Relaxed structures from a DFT study of Zn on Ge's site in free-standing monolayer GeS (puckered)

They can include metastable forms and reference structures, such as a clean host or a free molecule. Learned potentials proposed many of the starting structures, and made any amorphous part.

A slab (Ge49S50Zn, charge +2), relaxed in r2SCAN+rVV10:
100
Lattice="17.6653 0 0 0 23.0312 0 0 0 19" pbc="T T F"
Ge 17.346 4.667 7.986
Ge 0.096 9.179 8.132
Ge 10.515 4.58 8.185
Ge 13.963 4.676 8.162
Ge 3.593 9.191 8.238
Ge 14.111 9.155 8.152
Ge 7.108 9.251 8.234
Ge 10.552 9.261 8.202
Ge 14.09 22.907 8.221
Ge 7.081 4.592 8.283
S 15.975 7.498 8.327
Ge 0.006 13.713 8.293
Ge 10.668 13.688 8.304
Ge 14.163 13.678 8.274
Ge 3.552 13.767 8.286
Ge 7.064 13.767 8.292
Ge 0 18.303 8.312
Ge 3.521 18.305 8.327
Ge 7.082 18.273 8.299
Ge 10.598 18.279 8.282
Ge 14.129 18.288 8.285
Ge 10.577 22.938 8.251
Ge 7.044 22.954 8.3
S 15.751 3.039 8.424
Ge 3.746 4.874 8.421
S 12.316 7.61 8.42
Ge 3.555 22.922 8.412
Ge 17.592 22.906 8.351
S 12.308 3.02 8.527
S 1.823 7.511 8.467
S 8.839 7.623 8.537
S 8.789 2.952 8.563
S 5.364 7.606 8.567
S 12.441 12.004 8.588
S 1.799 12.128 8.564
S 5.302 12.135 8.587
S 15.918 12.06 8.579
S 8.851 12.15 8.567
S 1.76 16.693 8.632
S 5.294 16.702 8.635
S 8.849 16.652 8.62
S 12.368 16.683 8.611
S 15.904 16.695 8.611
S 5.284 21.321 8.635
S 12.339 21.324 8.578
S 15.867 21.307 8.594
S 8.805 21.356 8.605
S 5.239 3.042 8.674
S 1.741 21.376 8.723
S 1.65 3.477 9.021
S 0.52 4.753 10.27
S 14.066 0.696 10.507
Zn 1.73 1.614 10.468
S 10.579 5.296 10.486
S 14.123 5.498 10.47
S 14.254 9.56 10.543
S 0.061 9.779 10.458
S 7.068 0.676 10.604
S 10.587 0.664 10.553
S 7.104 5.33 10.585
Ge 15.698 7.271 10.638
S 3.546 9.794 10.558
S 7.098 9.891 10.559
S 10.607 9.859 10.555
S 10.646 14.335 10.616
S 0 14.366 10.605
S 3.536 14.396 10.61
S 7.073 14.384 10.617
S 14.15 14.364 10.578
S 3.52 18.999 10.645
S 7.076 18.997 10.601
S 10.59 19.018 10.583
S 14.112 19.002 10.591
S 17.64 18.998 10.63
S 17.426 0.646 10.692
S 3.664 5.475 10.718
S 3.659 0.598 10.771
Ge 12.31 2.285 10.846
Ge 15.751 2.341 10.807
Ge 1.762 6.889 10.751
Ge 12.237 6.982 10.761
Ge 8.837 2.267 10.886
Ge 8.867 6.925 10.857
Ge 5.483 7.069 10.915
Ge 12.429 11.337 10.867
Ge 15.948 11.327 10.856
Ge 1.794 11.424 10.854
Ge 5.304 11.457 10.891
Ge 8.849 11.513 10.885
Ge 1.757 15.988 10.938
Ge 5.303 16.004 10.944
Ge 8.868 15.964 10.928
Ge 12.395 15.975 10.917
Ge 15.902 15.98 10.915
Ge 8.83 20.62 10.916
Ge 12.352 20.618 10.896
Ge 15.865 20.595 10.925
Ge 5.352 2.3 10.985
Ge 1.741 20.572 11.014
Ge 5.308 20.584 10.952

A slab (Ge49S50Zn, charge +2), relaxed in r2SCAN+rVV10:
100
Lattice="17.6653 0 0 0 23.0312 0 0 0 19" pbc="T T F"
S 1.76 3.29 7.662
Ge 3.698 4.722 7.711
Ge 17.525 4.764 7.671
Ge 7.051 4.521 8.089
Ge 14.031 4.555 8.084
S 15.895 2.975 8.224
Ge 10.503 4.598 8.161
Ge 3.585 9.301 8.208
Ge 17.59 9.252 8.248
Ge 3.555 22.832 8.229
S 5.235 2.925 8.313
S 1.77 7.677 8.323
Ge 7.071 9.237 8.303
Ge 14.101 9.157 8.345
Ge 7.076 22.926 8.28
Ge 10.62 9.15 8.352
Ge 3.544 13.779 8.415
Ge 7.122 13.757 8.448
Ge 17.645 13.772 8.443
Ge 10.632 22.977 8.374
Ge 0.218 0.016 8.549
Ge 14.207 0.098 8.493
S 8.793 2.939 8.505
S 12.274 2.979 8.457
S 5.291 7.607 8.504
S 8.816 7.58 8.536
Ge 10.623 13.732 8.479
Ge 14.114 13.755 8.489
Ge 3.549 18.319 8.471
Ge 17.651 18.347 8.543
Ge 7.104 18.352 8.464
Ge 10.652 18.406 8.517
Ge 14.18 18.391 8.549
S 12.382 7.465 8.588
S 15.875 7.538 8.57
S 15.884 12.144 8.733
S 1.761 12.158 8.675
S 5.326 12.17 8.699
S 1.762 21.31 8.683
S 5.314 21.322 8.697
S 8.858 21.378 8.738
S 8.864 12.104 8.758
S 12.373 12.113 8.781
S 1.759 16.749 8.803
S 5.327 16.74 8.785
S 8.891 16.79 8.823
S 15.903 16.747 8.855
S 12.412 16.807 8.862
S 12.485 21.489 8.856
S 16.064 21.688 9.111
Zn 1.727 3.342 9.948
S 0.111 5.199 10.089
S 3.424 5.165 10.113
S 7.006 5.227 10.415
S 6.934 0.765 10.542
S 14.215 5.029 10.492
S 10.532 5.263 10.505
S 3.502 0.565 10.568
S 10.532 0.763 10.636
Ge 15.718 2.855 10.589
Ge 1.792 6.898 10.55
S 0.011 9.771 10.584
S 3.526 9.805 10.555
S 7.046 9.774 10.647
S 14.123 1.108 10.701
Ge 5.202 2.417 10.674
Ge 5.245 6.786 10.745
S 10.611 9.711 10.692
S 14.141 9.741 10.67
S 3.547 14.401 10.741
Ge 12.166 2.508 10.84
Ge 15.951 6.718 10.799
Ge 12.329 6.781 10.849
Ge 8.748 6.873 10.822
S 0.012 14.391 10.773
S 7.099 14.418 10.763
S 10.62 14.425 10.789
S 14.138 14.401 10.811
S 3.555 19.054 10.785
S 7.093 19.088 10.768
S 10.646 19.166 10.82
S 1.568 1.284 10.893
Ge 8.732 2.354 10.854
S 0.036 19.051 10.87
S 14.185 19.134 10.862
Ge 8.842 11.346 11.04
Ge 1.765 11.401 10.953
Ge 5.288 11.406 10.979
Ge 15.908 11.365 11.005
Ge 12.37 11.342 11.059
Ge 1.78 15.992 11.105
Ge 5.319 16.007 11.086
Ge 8.859 16.033 11.119
Ge 15.913 15.988 11.149
Ge 1.808 20.64 11.063
Ge 5.326 20.666 11.058
Ge 8.839 20.737 11.07
Ge 12.385 16.021 11.153
Ge 12.416 20.761 11.159
Ge 15.968 20.633 11.338

A slab (Ge49S50Zn, charge +2), relaxed in r2SCAN+rVV10:
100
Lattice="17.6653 0 0 0 23.0312 0 0 0 19" pbc="T T F"
S 1.767 3.192 8.121
Ge 7.083 4.607 8.117
Ge 10.599 4.612 8.13
Ge 14.116 4.607 8.117
Ge 3.611 4.719 8.068
Ge 17.588 4.719 8.068
Ge 3.589 22.956 8.14
Ge 7.075 22.955 8.095
Ge 10.599 22.954 8.09
Ge 14.123 22.954 8.094
Ge 17.61 22.955 8.14
Ge -0.001 9.212 8.247
Ge 3.534 9.212 8.247
Ge 10.599 9.226 8.244
Ge 10.599 18.342 8.221
Ge 0.004 18.368 8.236
Ge 3.53 18.368 8.236
Ge 7.068 18.351 8.228
Ge 14.131 18.35 8.228
Ge 7.063 9.225 8.255
Ge 14.135 9.225 8.255
Ge 0.002 13.801 8.304
Ge 3.531 13.801 8.304
Ge 7.062 13.798 8.302
Ge 10.599 13.796 8.305
Ge 14.137 13.798 8.302
S 5.305 3.029 8.393
S 8.843 3.01 8.43
S 12.356 3.01 8.429
S 15.894 3.029 8.393
S 1.767 7.606 8.535
S 8.834 7.63 8.549
S 12.364 7.63 8.549
S 5.323 21.347 8.477
S 15.876 21.346 8.476
S 1.767 21.409 8.505
S 8.837 21.367 8.463
S 12.362 21.367 8.463
S 5.303 7.625 8.569
S 15.896 7.625 8.569
S 1.767 12.209 8.631
S 5.297 12.207 8.631
S 8.831 12.208 8.632
S 12.368 12.208 8.632
S 15.902 12.207 8.632
S 1.767 16.782 8.616
S 5.296 16.78 8.612
S 8.833 16.766 8.61
S 12.366 16.766 8.61
S 15.903 16.78 8.612
Zn 1.767 1.911 9.954
S 3.608 0.704 10.449
S 7.083 0.7 10.375
S 10.599 0.676 10.381
S 14.116 0.7 10.374
S 17.59 0.704 10.448
S 0.011 5.223 10.429
S 3.523 5.223 10.429
S 7.072 5.271 10.442
S 10.599 5.28 10.449
S 14.126 5.271 10.442
S 0 19.136 10.522
S 3.534 19.136 10.522
S 7.075 19.121 10.514
S 10.599 19.127 10.503
S 14.124 19.121 10.514
S 0.004 9.878 10.568
S 3.529 9.878 10.568
S 7.065 9.884 10.576
S 10.599 9.889 10.566
S 14.133 9.884 10.576
S 0.001 14.504 10.609
S 3.533 14.504 10.609
S 7.064 14.501 10.607
S 10.599 14.496 10.609
S 14.135 14.501 10.607
Ge 5.33 2.324 10.708
Ge 8.843 2.267 10.728
Ge 12.356 2.267 10.727
Ge 15.869 2.324 10.708
Ge 1.767 6.819 10.812
Ge 5.286 6.819 10.845
Ge 15.913 6.819 10.845
Ge 8.831 6.857 10.831
Ge 12.367 6.857 10.831
Ge 1.767 20.743 10.819
Ge 5.31 20.725 10.803
Ge 8.835 20.726 10.789
Ge 12.364 20.726 10.789
Ge 15.889 20.725 10.803
Ge 1.767 11.467 10.928
Ge 5.293 11.468 10.928
Ge 8.831 11.472 10.929
Ge 12.368 11.472 10.929
Ge 15.906 11.467 10.928
Ge 1.767 16.103 10.932
Ge 5.298 16.102 10.929
Ge 8.833 16.093 10.928
Ge 12.366 16.093 10.929
Ge 15.901 16.102 10.929

A slab (Ge49S50Zn), relaxed in r2SCAN+rVV10:
100
Lattice="17.6653 0 0 0 23.0312 0 0 0 19" pbc="T T F"
Ge 3.618 4.669 8.046
Ge 17.581 4.669 8.044
S 1.767 3.139 8.078
Ge 7.091 4.568 8.114
Ge 10.599 4.573 8.132
Ge 14.108 4.569 8.111
Ge 3.592 22.93 8.218
Ge 7.081 22.929 8.171
Ge 10.601 22.926 8.169
Ge 14.121 22.928 8.17
Ge 17.611 22.93 8.215
Ge -0.001 9.195 8.262
Ge 3.535 9.194 8.264
Ge 7.059 9.211 8.277
Ge 10.599 9.22 8.262
Ge 14.138 9.212 8.275
Ge 0.002 13.78 8.349
Ge 3.532 13.78 8.35
Ge 7.062 13.778 8.349
Ge 10.599 13.778 8.349
Ge 14.137 13.779 8.348
Ge 7.068 18.345 8.314
Ge 10.6 18.341 8.306
Ge 14.132 18.345 8.313
Ge 0.005 18.361 8.322
Ge 3.531 18.361 8.323
S 5.311 2.97 8.366
S 8.846 2.953 8.42
S 12.353 2.954 8.418
S 15.887 2.971 8.364
S 1.767 7.572 8.502
S 5.3 7.589 8.538
S 8.833 7.603 8.512
S 12.364 7.604 8.511
S 15.898 7.59 8.536
S 5.319 21.315 8.542
S 8.838 21.325 8.519
S 12.363 21.324 8.519
S 15.882 21.315 8.54
S 1.767 12.172 8.638
S 5.296 12.17 8.639
S 8.829 12.171 8.639
S 12.369 12.171 8.639
S 15.903 12.17 8.638
S 8.832 16.742 8.642
S 12.367 16.742 8.642
S 5.294 16.755 8.647
S 15.906 16.755 8.646
S 1.768 21.378 8.564
S 1.768 16.757 8.652
Zn 1.771 1.91 9.946
S 7.081 0.68 10.434
S 10.601 0.651 10.444
S 14.12 0.679 10.433
S 0.013 5.171 10.395
S 3.518 5.17 10.396
S 7.074 5.231 10.432
S 10.599 5.247 10.443
S 14.124 5.232 10.43
S 3.601 0.71 10.508
S 17.602 0.712 10.504
S 0.005 9.826 10.584
S 3.528 9.826 10.585
S 7.064 9.834 10.599
S 10.599 9.839 10.589
S 14.134 9.834 10.598
S 0.003 19.101 10.61
S 3.532 19.101 10.611
S 7.074 19.083 10.602
S 10.6 19.088 10.591
S 14.127 19.082 10.601
Ge 5.337 2.334 10.69
Ge 8.847 2.269 10.728
Ge 12.356 2.269 10.727
Ge 15.866 2.334 10.689
S 0.002 14.462 10.656
S 3.532 14.462 10.657
S 7.063 14.46 10.655
S 10.6 14.456 10.656
S 14.136 14.46 10.654
Ge 1.766 6.778 10.767
Ge 5.28 6.783 10.806
Ge 8.83 6.839 10.788
Ge 12.369 6.84 10.787
Ge 15.917 6.785 10.805
Ge 8.837 20.706 10.846
Ge 12.364 20.705 10.846
Ge 1.767 11.429 10.924
Ge 5.291 11.43 10.927
Ge 8.831 11.439 10.929
Ge 12.367 11.439 10.929
Ge 15.907 11.43 10.925
Ge 8.833 16.067 10.95
Ge 12.367 16.067 10.949
Ge 1.767 20.723 10.878
Ge 5.313 20.701 10.868
Ge 15.888 20.701 10.866
Ge 1.767 16.071 10.956
Ge 5.298 16.071 10.952
Ge 15.902 16.071 10.951

A slab (Ge49S50Zn, charge +1, net moment 1 μB), relaxed in r2SCAN+rVV10:
100
Lattice="17.6653 0 0 0 23.0312 0 0 0 19" pbc="T T F"
S 1.766 3.15 8.119
Ge 7.086 4.573 8.123
Ge 10.601 4.578 8.14
Ge 14.114 4.574 8.129
Ge 3.613 4.68 8.071
Ge 17.585 4.68 8.075
Ge 7.078 22.934 8.146
Ge 10.601 22.932 8.145
Ge 3.589 22.936 8.196
Ge 14.123 22.934 8.153
Ge 17.61 22.936 8.2
Ge -0.001 9.188 8.268
Ge 3.534 9.188 8.265
Ge 7.061 9.201 8.272
Ge 10.6 9.204 8.261
Ge 14.138 9.201 8.277
Ge 0.002 13.772 8.317
Ge 3.531 13.772 8.314
Ge 7.062 13.769 8.31
Ge 10.6 13.767 8.314
Ge 14.138 13.769 8.315
Ge 7.068 18.341 8.263
Ge 10.601 18.335 8.259
Ge 14.132 18.342 8.269
Ge 0.003 18.358 8.277
Ge 3.529 18.358 8.273
S 5.308 2.985 8.392
S 8.845 2.968 8.434
S 12.355 2.968 8.438
S 15.891 2.985 8.398
S 1.766 7.573 8.533
S 8.834 7.601 8.542
S 12.365 7.601 8.546
S 5.321 21.323 8.519
S 8.838 21.338 8.502
S 12.363 21.338 8.507
S 15.878 21.323 8.526
S 1.767 21.384 8.549
S 5.301 7.592 8.565
S 15.897 7.592 8.57
S 1.766 12.172 8.632
S 5.297 12.171 8.629
S 8.83 12.172 8.629
S 12.369 12.172 8.632
S 15.902 12.171 8.634
S 8.833 16.745 8.611
S 12.367 16.745 8.615
S 1.766 16.761 8.621
S 5.295 16.759 8.613
S 15.904 16.759 8.619
Zn 1.768 1.898 9.971
S 7.083 0.68 10.419
S 10.599 0.653 10.429
S 14.117 0.679 10.425
S 0.012 5.183 10.43
S 3.522 5.183 10.426
S 7.074 5.237 10.445
S 3.606 0.696 10.497
S 17.596 0.697 10.501
S 10.599 5.248 10.455
S 14.125 5.237 10.451
S 10.599 19.089 10.546
S 0.005 9.843 10.586
S 3.529 9.843 10.583
S 7.065 9.85 10.59
S 10.599 9.855 10.581
S 14.133 9.85 10.595
S 0.002 14.472 10.621
S 3.533 14.472 10.618
S 7.064 14.47 10.613
S 10.599 14.465 10.617
S 14.135 14.47 10.619
S 0.002 19.099 10.568
S 3.534 19.099 10.564
S 7.074 19.083 10.554
S 14.125 19.083 10.561
Ge 5.334 2.319 10.712
Ge 8.845 2.258 10.738
Ge 12.354 2.258 10.742
Ge 15.867 2.319 10.718
Ge 1.768 6.786 10.805
Ge 5.284 6.787 10.838
Ge 8.83 6.833 10.821
Ge 12.367 6.833 10.825
Ge 15.915 6.787 10.843
Ge 5.311 20.693 10.842
Ge 8.835 20.696 10.826
Ge 12.363 20.695 10.83
Ge 15.889 20.692 10.849
Ge 1.768 11.442 10.927
Ge 5.293 11.442 10.924
Ge 8.83 11.447 10.925
Ge 12.367 11.447 10.928
Ge 15.907 11.442 10.929
Ge 1.768 16.077 10.929
Ge 5.298 16.076 10.923
Ge 8.832 16.068 10.922
Ge 12.366 16.067 10.926
Ge 15.902 16.075 10.929
Ge 1.768 20.712 10.859

A slab (Ge49S50Zn), relaxed in HSE06:
100
Lattice="17.7165 0 0 0 23.2662 0 0 0 19" pbc="T T F"
S 1.772 3.206 8.122
Ge 7.109 4.61 8.123
Ge 10.63 4.611 8.136
Ge 14.151 4.61 8.123
Ge 3.633 4.725 8.071
Ge 17.627 4.726 8.071
Ge 3.61 23.14 8.209
Ge 17.651 23.14 8.208
Ge 7.101 23.152 8.169
Ge 10.631 23.152 8.168
Ge 14.16 23.151 8.169
Ge 3.546 9.282 8.264
Ge 7.084 9.297 8.273
Ge 10.63 9.301 8.263
Ge 14.176 9.297 8.274
Ge 17.714 9.282 8.264
Ge 0.002 13.91 8.333
Ge 3.542 13.909 8.332
Ge 7.083 13.908 8.331
Ge 10.63 13.909 8.331
Ge 14.177 13.909 8.331
Ge 0.002 18.536 8.306
Ge 3.541 18.536 8.306
Ge 7.089 18.522 8.299
Ge 10.631 18.517 8.29
Ge 14.171 18.522 8.299
S 5.323 3.016 8.38
S 8.87 2.994 8.422
S 12.39 2.994 8.422
S 15.937 3.016 8.38
S 1.772 7.661 8.511
S 5.318 7.679 8.542
S 8.859 7.686 8.519
S 12.401 7.686 8.519
S 15.942 7.679 8.542
S 5.341 21.528 8.534
S 8.864 21.55 8.515
S 12.397 21.55 8.515
S 15.919 21.528 8.534
S 1.772 12.302 8.625
S 5.312 12.3 8.625
S 8.856 12.302 8.623
S 12.404 12.302 8.624
S 15.948 12.3 8.626
S 1.772 16.933 8.632
S 5.311 16.93 8.627
S 8.859 16.917 8.622
S 12.402 16.917 8.623
S 15.95 16.93 8.628
S 1.772 21.595 8.556
Zn 1.774 1.902 9.957
S 7.105 0.69 10.425
S 10.63 0.664 10.437
S 14.156 0.689 10.426
S 0.005 5.261 10.413
S 3.539 5.262 10.412
S 7.094 5.295 10.434
S 10.63 5.305 10.441
S 14.166 5.295 10.434
S 3.625 0.697 10.493
S 17.637 0.698 10.491
S 0.004 9.943 10.575
S 3.54 9.943 10.575
S 7.087 9.952 10.585
S 10.63 9.956 10.578
S 14.173 9.952 10.586
S 0.002 14.617 10.631
S 3.543 14.617 10.631
S 7.084 14.615 10.629
S 10.63 14.61 10.631
S 14.177 14.615 10.63
S 0.002 19.292 10.589
S 3.542 19.293 10.589
S 7.096 19.273 10.582
S 10.63 19.282 10.57
S 14.164 19.273 10.583
Ge 5.352 2.338 10.69
Ge 8.872 2.282 10.72
Ge 12.389 2.282 10.72
Ge 15.91 2.338 10.69
Ge 1.772 6.863 10.774
Ge 5.308 6.866 10.807
Ge 8.858 6.9 10.787
Ge 12.402 6.899 10.788
Ge 15.952 6.865 10.807
Ge 8.862 20.898 10.832
Ge 12.398 20.897 10.832
Ge 1.772 11.547 10.908
Ge 5.309 11.548 10.908
Ge 15.951 11.548 10.909
Ge 8.859 11.557 10.909
Ge 12.402 11.557 10.91
Ge 1.772 16.226 10.929
Ge 5.314 16.225 10.926
Ge 8.859 16.221 10.923
Ge 12.402 16.22 10.924
Ge 15.947 16.225 10.927
Ge 1.772 20.911 10.862
Ge 5.329 20.889 10.853
Ge 15.931 20.889 10.853

A slab (Ge49S50Zn, charge -1, net moment 1 μB), relaxed in r2SCAN+rVV10:
100
Lattice="17.6653 0 0 0 23.0312 0 0 0 19" pbc="T T F"
S 1.766 3.298 7.967
Ge 3.643 4.768 8.012
Ge 17.555 4.769 8.014
Ge 7.075 4.56 8.063
Ge 10.601 4.551 8.08
Ge 14.126 4.561 8.065
Ge 7.027 22.822 8.136
Ge 14.173 22.82 8.137
Ge 0.124 22.946 8.192
Ge 3.414 22.943 8.191
Ge 10.6 22.851 8.155
S 5.281 2.992 8.307
S 15.918 2.992 8.309
Ge 3.537 9.253 8.298
Ge 7.071 9.263 8.312
Ge 10.599 9.254 8.293
Ge 14.128 9.265 8.312
Ge 17.663 9.253 8.298
S 8.838 2.942 8.356
S 12.364 2.942 8.356
Ge 0.002 13.823 8.443
Ge 3.532 13.823 8.443
Ge 7.062 13.816 8.441
Ge 10.6 13.814 8.44
Ge 14.138 13.816 8.44
Ge 10.6 18.309 8.38
Ge 0.003 18.382 8.416
Ge 3.532 18.382 8.416
Ge 7.067 18.356 8.407
Ge 14.133 18.356 8.407
S 1.767 7.626 8.5
S 8.834 7.638 8.512
S 12.365 7.639 8.511
S 5.308 7.651 8.542
S 15.892 7.652 8.542
S 5.315 21.22 8.54
S 15.886 21.22 8.539
S 8.836 21.266 8.539
S 12.363 21.266 8.54
S 1.768 21.221 8.579
S 1.767 12.208 8.711
S 5.295 12.203 8.709
S 8.829 12.202 8.702
S 12.37 12.202 8.702
S 15.905 12.203 8.709
S 8.832 16.719 8.728
S 12.367 16.719 8.727
S 1.767 16.761 8.734
S 5.299 16.756 8.737
S 15.901 16.756 8.737
Zn 1.766 1.798 9.628
S 10.601 0.644 10.405
S 7.064 0.664 10.372
S 14.136 0.663 10.372
S 0.008 5.22 10.373
S 3.525 5.218 10.371
S 7.069 5.229 10.384
S 10.6 5.227 10.392
S 14.131 5.231 10.386
S 3.579 0.706 10.463
S 17.619 0.706 10.466
Ge 5.31 2.304 10.631
Ge 15.889 2.304 10.632
S 0.005 9.843 10.629
S 3.529 9.843 10.629
S 7.071 9.849 10.64
S 10.6 9.848 10.624
S 14.128 9.849 10.641
Ge 8.826 2.245 10.659
Ge 12.375 2.245 10.659
S 0.001 14.479 10.748
S 3.534 14.48 10.748
S 3.545 19.091 10.701
S 7.091 19.052 10.692
S 10.6 19.072 10.656
S 14.109 19.052 10.692
S 17.654 19.091 10.701
Ge 1.767 6.81 10.758
Ge 5.297 6.796 10.795
Ge 8.833 6.813 10.765
Ge 12.366 6.814 10.765
Ge 15.902 6.798 10.795
S 10.6 14.441 10.751
S 7.064 14.459 10.75
S 14.135 14.459 10.75
Ge 1.767 20.713 10.907
Ge 5.333 20.723 10.854
Ge 8.837 20.696 10.873
Ge 12.362 20.696 10.873
Ge 15.867 20.723 10.852
Ge 1.767 11.443 10.983
Ge 5.299 11.442 10.981
Ge 15.9 11.442 10.981
Ge 8.839 11.454 10.979
Ge 12.36 11.454 10.979
Ge 1.767 16.101 11.028
Ge 5.309 16.092 11.033
Ge 8.838 16.073 11.027
Ge 12.361 16.073 11.027
Ge 15.891 16.092 11.033

A slab (Ge49S50Zn, charge -1, net moment 1 μB), relaxed in r2SCAN+rVV10:
100
Lattice="17.6653 0 0 0 23.0312 0 0 0 19" pbc="T T F"
Ge -0.001 4.569 8.143
Ge 3.537 4.57 8.143
Ge 7.037 4.529 8.184
Ge 14.162 4.529 8.183
Ge 10.599 4.55 8.177
Ge 0.011 9.164 8.228
Ge 3.523 9.164 8.229
Ge 7.058 9.182 8.231
Ge 10.599 9.175 8.224
Ge 14.142 9.181 8.23
Ge 10.6 18.341 8.223
Ge 7.072 18.377 8.241
Ge 14.128 18.377 8.239
Ge 7.073 22.931 8.173
Ge 10.6 22.939 8.173
Ge 14.127 22.932 8.173
S 1.768 3.018 8.325
Ge 0.005 13.792 8.263
Ge 3.53 13.793 8.264
Ge 7.059 13.786 8.257
Ge 10.6 13.785 8.256
Ge 14.14 13.786 8.256
Ge 0.005 18.411 8.266
Ge 3.531 18.412 8.267
Ge 3.55 22.999 8.288
Ge 17.652 23.002 8.29
S 5.283 2.932 8.489
S 8.834 2.945 8.467
S 12.365 2.945 8.467
S 15.916 2.932 8.487
S 1.767 7.556 8.519
S 5.299 7.579 8.517
S 8.828 7.574 8.508
S 12.37 7.574 8.507
S 15.9 7.578 8.516
S 8.829 12.18 8.548
S 12.371 12.18 8.547
S 8.832 16.739 8.536
S 12.368 16.74 8.535
S 5.327 21.313 8.478
S 8.846 21.327 8.485
S 12.354 21.327 8.483
S 15.875 21.316 8.478
S 1.768 12.185 8.558
S 5.293 12.18 8.554
S 15.907 12.18 8.552
S 1.768 16.792 8.567
S 5.292 16.785 8.552
S 15.908 16.785 8.55
S 1.767 21.388 8.56
S 7.088 0.625 10.456
S 10.6 0.627 10.459
S 14.112 0.625 10.456
Zn 1.767 2.149 10.547
S 0.011 5.212 10.49
S 3.523 5.212 10.491
S 7.058 5.241 10.484
S 10.6 5.246 10.479
S 14.14 5.241 10.482
S 0.004 9.86 10.538
S 3.529 9.86 10.539
S 7.065 9.864 10.537
S 10.6 9.864 10.528
S 14.135 9.864 10.536
S 10.601 19.049 10.512
S 7.08 19.066 10.527
S 14.12 19.066 10.525
S 3.581 0.6 10.561
S 17.618 0.603 10.562
S 0.001 14.487 10.561
S 3.533 14.488 10.562
S 7.06 14.476 10.555
S 10.6 14.464 10.556
S 14.14 14.475 10.553
S 3.542 19.105 10.556
S 17.658 19.105 10.554
Ge 5.274 2.216 10.801
Ge 8.828 2.225 10.76
Ge 12.371 2.225 10.76
Ge 15.924 2.219 10.8
Ge 1.767 6.801 10.825
Ge 5.266 6.819 10.813
Ge 8.821 6.838 10.797
Ge 12.378 6.838 10.796
Ge 15.933 6.818 10.812
Ge 5.292 11.462 10.847
Ge 8.831 11.467 10.841
Ge 12.369 11.466 10.84
Ge 15.907 11.461 10.846
Ge 5.3 16.097 10.848
Ge 8.835 16.081 10.837
Ge 12.366 16.08 10.837
Ge 15.899 16.097 10.847
Ge 1.767 20.726 10.849
Ge 5.32 20.721 10.79
Ge 8.844 20.672 10.793
Ge 12.357 20.673 10.791
Ge 15.88 20.72 10.79
Ge 1.767 11.461 10.852
Ge 1.767 16.101 10.857

A slab (Ge49S50Zn, charge -1, net moment 1 μB), relaxed in HSE06:
100
Lattice="17.7165 0 0 0 23.2662 0 0 0 19" pbc="T T F"
Ge 7.048 4.544 8.207
Ge 14.212 4.545 8.208
Ge 0.001 4.59 8.174
Ge 3.543 4.59 8.173
Ge 10.63 4.569 8.196
Ge 0.006 9.249 8.224
Ge 3.537 9.249 8.224
Ge 10.63 9.249 8.223
Ge 7.082 9.259 8.227
Ge 14.178 9.259 8.227
Ge 0.003 13.924 8.241
Ge 3.54 13.924 8.241
Ge 7.081 13.918 8.235
Ge 10.63 13.918 8.235
Ge 14.179 13.918 8.234
Ge 10.63 18.512 8.2
Ge 0.002 18.59 8.246
Ge 3.541 18.591 8.247
Ge 7.094 18.551 8.219
Ge 14.166 18.55 8.218
Ge 7.097 23.146 8.178
Ge 14.163 23.145 8.176
Ge 10.63 23.152 8.177
Ge 3.567 23.21 8.291
Ge 17.694 23.209 8.289
S 1.772 3.052 8.401
S 5.291 2.951 8.529
S 8.856 2.967 8.492
S 12.404 2.968 8.492
S 15.969 2.951 8.529
S 1.772 7.647 8.526
S 5.316 7.662 8.523
S 8.854 7.652 8.519
S 12.406 7.651 8.519
S 15.944 7.662 8.524
S 1.772 12.317 8.539
S 5.308 12.313 8.534
S 8.854 12.312 8.529
S 12.406 12.312 8.528
S 15.952 12.313 8.534
S 8.857 16.909 8.506
S 12.403 16.909 8.506
S 1.772 16.972 8.541
S 5.307 16.959 8.524
S 15.953 16.959 8.523
S 5.347 21.522 8.463
S 8.873 21.538 8.477
S 12.387 21.538 8.476
S 15.913 21.522 8.46
S 1.772 21.596 8.542
S 7.113 0.604 10.46
S 10.63 0.614 10.46
S 14.147 0.604 10.459
S 0.004 5.297 10.5
S 3.54 5.298 10.5
S 7.078 5.299 10.492
S 10.63 5.299 10.486
S 14.182 5.299 10.493
S 0.002 9.979 10.52
S 3.541 9.979 10.52
S 7.087 9.984 10.52
S 10.63 9.981 10.513
S 14.173 9.984 10.52
S 0.001 14.645 10.529
S 3.542 14.645 10.53
S 7.081 14.633 10.524
S 10.63 14.62 10.527
S 14.18 14.633 10.523
S 7.103 19.248 10.502
S 10.63 19.229 10.485
S 14.158 19.249 10.5
S 3.553 19.296 10.53
S 17.706 19.296 10.529
S 3.605 0.549 10.567
S 17.655 0.55 10.564
Zn 1.772 2.139 10.664
Ge 5.281 2.182 10.825
Ge 8.852 2.208 10.772
Ge 12.408 2.208 10.771
Ge 15.978 2.182 10.825
Ge 1.772 6.881 10.825
Ge 5.294 6.893 10.812
Ge 8.848 6.891 10.801
Ge 12.412 6.891 10.801
Ge 15.967 6.893 10.813
Ge 1.772 11.58 10.827
Ge 5.31 11.582 10.822
Ge 8.858 11.586 10.817
Ge 12.402 11.586 10.817
Ge 15.95 11.582 10.822
Ge 8.86 16.238 10.803
Ge 12.401 16.238 10.802
Ge 1.772 16.259 10.824
Ge 5.316 16.255 10.814
Ge 15.944 16.255 10.813
Ge 1.771 20.919 10.824
Ge 5.34 20.909 10.768
Ge 8.871 20.852 10.775
Ge 12.39 20.853 10.774
Ge 15.921 20.91 10.766
